Relaxed crystal structures

LiCaSnN (I4mm), relaxed in r2SCAN:
{"group": "I4mm", "cell": {"a": 3.56, "c": 11.003}, "sites": [["Li", "2a", 0, 0, 0], ["Ca", "2a", 0, 0, 0.3292], ["Sn", "2a", 0, 0, 0.6357], ["N", "2a", 0, 0, 0.8255]]}

LiCaMg (Cmcm), relaxed in r2SCAN:
{"group": "Cmcm", "cell": {"a": 6.244, "b": 10.715, "c": 10.047}, "sites": [["Ca", "8f", 0, 0.335, 0.0637], ["Li", "4a", 0, 0, 0], ["Li", "4c", 0, 0.8342, 0.25], ["Mg", "8g", 0.7485, 0.0856, 0.25]]}

Na3Li2Ca3N2 (P-4m2), relaxed in r2SCAN:
{"group": "P-4m2", "cell": {"a": 3.759, "c": 17.879}, "sites": [["Ca", "1a", 0, 0, 0], ["Ca", "2e", 0, 0, 0.1807], ["Li", "2f", 0.5, 0.5, 0.0926], ["N", "2g", 0, 0.5, 0.0911], ["Na", "2f", 0.5, 0.5, 0.3464], ["Na", "1d", 0, 0, 0.5]]}

K2LiCaAg (P4/nmm), relaxed in r2SCAN:
{"group": "P4/nmm", "origin": 2, "cell": {"a": 4.303, "c": 22.883}, "sites": [["Li", "2a", 0.75, 0.25, 0], ["Ag", "2c", 0.25, 0.25, 0.0805], ["Ca", "2c", 0.25, 0.25, 0.8842], ["K", "2c", 0.25, 0.25, 0.2506], ["K", "2c", 0.25, 0.25, 0.5831]]}

K7Li4Ca4Ag4 (I4/mmm), relaxed in r2SCAN:
{"group": "I4/mmm", "cell": {"a": 4.338, "c": 83.065}, "sites": [["K", "2a", 0, 0, 0], ["K", "4e", 0, 0, 0.4548], ["K", "4e", 0, 0, 0.0904], ["K", "4e", 0, 0, 0.3643], ["Ca", "4e", 0, 0, 0.1724], ["Ag", "4e", 0, 0, 0.3183], ["Li", "8g", 0, 0.5, 0.2037], ["Ag", "4e", 0, 0, 0.2254], ["Ca", "4e", 0, 0, 0.2642]]}

K7Li4Ca4Au4 (I4/mmm), relaxed in r2SCAN:
{"group": "I4/mmm", "cell": {"a": 4.236, "c": 83.279}, "sites": [["K", "2a", 0, 0, 0], ["K", "4e", 0, 0, 0.4541], ["K", "4e", 0, 0, 0.0919], ["K", "4e", 0, 0, 0.3621], ["Ca", "4e", 0, 0, 0.1743], ["Au", "4e", 0, 0, 0.3165], ["Li", "8g", 0, 0.5, 0.2048], ["Au", "4e", 0, 0, 0.2263], ["Ca", "4e", 0, 0, 0.2639]]}

K2LiCaAu (P4/nmm), relaxed in r2SCAN:
{"group": "P4/nmm", "origin": 2, "cell": {"a": 4.262, "c": 67.898}, "sites": [["Li", "2a", 0.75, 0.25, 0], ["Li", "4f", 0.75, 0.25, 0.1098], ["Au", "2c", 0.25, 0.25, 0.0259], ["Au", "2c", 0.25, 0.25, 0.9163], ["Au", "2c", 0.25, 0.25, 0.1359], ["Ca", "2c", 0.25, 0.25, 0.9622], ["Ca", "2c", 0.25, 0.25, 0.0717], ["Ca", "2c", 0.25, 0.25, 0.8532], ["K", "2c", 0.25, 0.25, 0.1909], ["K", "2c", 0.25, 0.25, 0.7529], ["K", "2c", 0.25, 0.25, 0.3033], ["K", "2c", 0.25, 0.25, 0.6405], ["K", "2c", 0.25, 0.25, 0.4157], ["K", "2c", 0.25, 0.25, 0.5281]]}

K2LiCaAu (P4/nmm), relaxed in r2SCAN:
{"group": "P4/nmm", "origin": 2, "cell": {"a": 4.266, "c": 90.761}, "sites": [["Li", "4f", 0.75, 0.25, 0.0409], ["Li", "4f", 0.75, 0.25, 0.1229], ["Au", "2c", 0.25, 0.25, 0.9784], ["Au", "2c", 0.25, 0.25, 0.0602], ["Au", "2c", 0.25, 0.25, 0.8965], ["Au", "2c", 0.25, 0.25, 0.1424], ["Ca", "2c", 0.25, 0.25, 0.0127], ["Ca", "2c", 0.25, 0.25, 0.9309], ["Ca", "2c", 0.25, 0.25, 0.0945], ["Ca", "2c", 0.25, 0.25, 0.8494], ["K", "2c", 0.25, 0.25, 0.1836], ["K", "2c", 0.25, 0.25, 0.7742], ["K", "2c", 0.25, 0.25, 0.2679], ["K", "2c", 0.25, 0.25, 0.6898], ["K", "2c", 0.25, 0.25, 0.3523], ["K", "2c", 0.25, 0.25, 0.6055], ["K", "2c", 0.25, 0.25, 0.4367], ["K", "2c", 0.25, 0.25, 0.5211]]}

K2LiCaAu (P21/m), relaxed in r2SCAN:
{"group": "P2_1/m", "cell": {"a": 8.363, "b": 4.304, "c": 69.72, "beta": 90.31}, "sites": [["Li", "2e", 0.375, 0.25, 0.0001], ["Li", "2e", 0.875, 0.25, 0.0001], ["Li", "2e", 0.3802, 0.25, 0.1075], ["Li", "2e", 0.8801, 0.25, 0.1075], ["Li", "2e", 0.3699, 0.25, 0.8926], ["Li", "2e", 0.8697, 0.25, 0.8926], ["Au", "2e", 0.1262, 0.25, 0.0254], ["Au", "2e", 0.6262, 0.25, 0.0254], ["Au", "2e", 0.121, 0.25, 0.9181], ["Au", "2e", 0.621, 0.25, 0.9181], ["Au", "2e", 0.1313, 0.25, 0.133], ["Au", "2e", 0.6314, 0.25, 0.133], ["Ca", "2e", 0.1232, 0.25, 0.9629], ["Ca", "2e", 0.6232, 0.25, 0.9629], ["Ca", "2e", 0.1284, 0.25, 0.0701], ["Ca", "2e", 0.6284, 0.25, 0.0701], ["Ca", "2e", 0.1182, 0.25, 0.8563], ["Ca", "2e", 0.6182, 0.25, 0.8562], ["K", "2e", 0.1344, 0.25, 0.187], ["K", "2e", 0.6332, 0.25, 0.187], ["K", "2e", 0.8865, 0.25, 0.2453], ["K", "2e", 0.5957, 0.25, 0.3009], ["K", "2e", 0.8901, 0.25, 0.3579], ["K", "2e", 0.6014, 0.25, 0.4148], ["K", "2e", 0.8946, 0.25, 0.4716], ["K", "2e", 0.6054, 0.25, 0.5284], ["K", "2e", 0.8987, 0.25, 0.5853], ["K", "2e", 0.6096, 0.25, 0.642], ["K", "2e", 0.9017, 0.25, 0.6988], ["K", "2e", 0.6139, 0.25, 0.757]]}
